Relaxed surfaces of TlSn2Ni6Cd2 (R-3m)

Miller indices refer to the conventional cell with roughly a = 5.2 Å, c = 47.4 Å. A slab's termination, or an adsorbate's site, needn't be the most stable one. Unless it was free, the lattice is the bulk crystal's, which may come from another functional.

A (0001) slab (4 Cd, 12 Ni, 4 Sn and 2 Tl atoms), relaxed in RPBE:
22
Lattice="5.2585 0 0 -2.6292 4.554 0 0 0 30.4259" pbc="T T F"
Tl 0 0 7.167
Sn 2.629 1.518 9.449
Ni 0 1.541 9.575
Ni -1.295 3.783 9.575
Ni 1.295 3.783 9.575
Cd 0 0 11.846
Cd 0 3.036 11.849
Sn 2.629 1.518 14.029
Ni 0 1.54 14.141
Ni -1.296 3.784 14.141
Ni 1.296 3.784 14.141
Ni -1.296 2.288 16.285
Ni 1.296 2.288 16.285
Ni 0 4.532 16.285
Sn 0 0 16.397
Cd 2.629 1.518 18.58
Cd 0 3.036 18.577
Ni -1.295 2.289 20.851
Ni 1.295 2.289 20.851
Ni 0 4.531 20.851
Sn 0 0 20.977
Tl 2.629 1.518 23.259

A (0001) slab with H added as an adsorbate (12 Cd, 1 H, 36 Ni, 12 Sn and 6 Tl atoms), relaxed in RPBE with the first 33 atoms held:
67
Lattice="0 9.1079 0 -7.8877 4.554 0 0 0 30.4259" pbc="T T F"
Tl 0 0 5.917
Tl -2.629 4.554 5.917
Tl -5.258 9.108 5.917
Sn -2.629 1.518 8.199
Sn -5.258 6.072 8.199
Sn 0 6.072 8.199
Ni 0 1.541 8.325
Ni -6.553 3.783 8.325
Ni -3.964 3.783 8.325
Ni -1.295 3.783 8.325
Ni -2.629 6.095 8.325
Ni -6.593 8.337 8.325
Ni -3.924 8.337 8.325
Ni -1.335 8.337 8.325
Ni -5.258 10.649 8.325
Cd 0 0 10.596
Cd -5.258 3.036 10.599
Cd 0 3.036 10.599
Cd -2.629 4.554 10.596
Cd -2.629 7.59 10.599
Cd -5.258 9.108 10.596
Sn -2.629 1.518 12.779
Sn -5.258 6.072 12.779
Sn 0 6.072 12.779
Ni 0 1.54 12.891
Ni -6.554 3.784 12.891
Ni -3.962 3.784 12.891
Ni -1.296 3.784 12.891
Ni -2.629 6.093 12.891
Ni -6.592 8.338 12.891
Ni -3.925 8.338 12.891
Ni -1.333 8.338 12.891
Ni -5.258 10.647 12.891
Ni -3.962 2.288 15.04
Ni -1.299 2.288 15.039
Ni -5.258 4.533 15.04
Ni -6.59 6.839 15.039
Ni -3.927 6.839 15.039
Ni -1.331 6.842 15.039
Ni -7.886 9.089 15.039
Ni -2.631 9.089 15.039
Ni -6.555 11.396 15.04
Sn -0.001 0.001 15.148
Sn -2.628 4.555 15.148
Sn -5.258 9.107 15.148
Cd -2.637 1.522 17.338
Cd -5.258 3.036 17.337
Cd 0 3.036 17.326
Cd -5.258 6.063 17.338
Cd -2.629 7.59 17.326
Cd -7.88 10.63 17.338
Ni -1.303 2.299 19.604
Ni -6.598 6.83 19.604
Ni -3.918 6.83 19.604
Ni -1.326 6.853 19.604
Ni -7.874 9.087 19.604
Ni -2.643 9.087 19.604
Sn -0.021 0.012 19.712
Ni -3.948 2.28 19.66
Ni -5.258 4.549 19.66
Sn -2.609 4.566 19.712
Sn -5.258 9.084 19.712
Ni -6.569 11.388 19.66
H -5.258 3.036 20.438
Tl -2.515 1.452 22.042
Tl -0.114 6.006 22.042
Tl -5.258 6.203 22.042
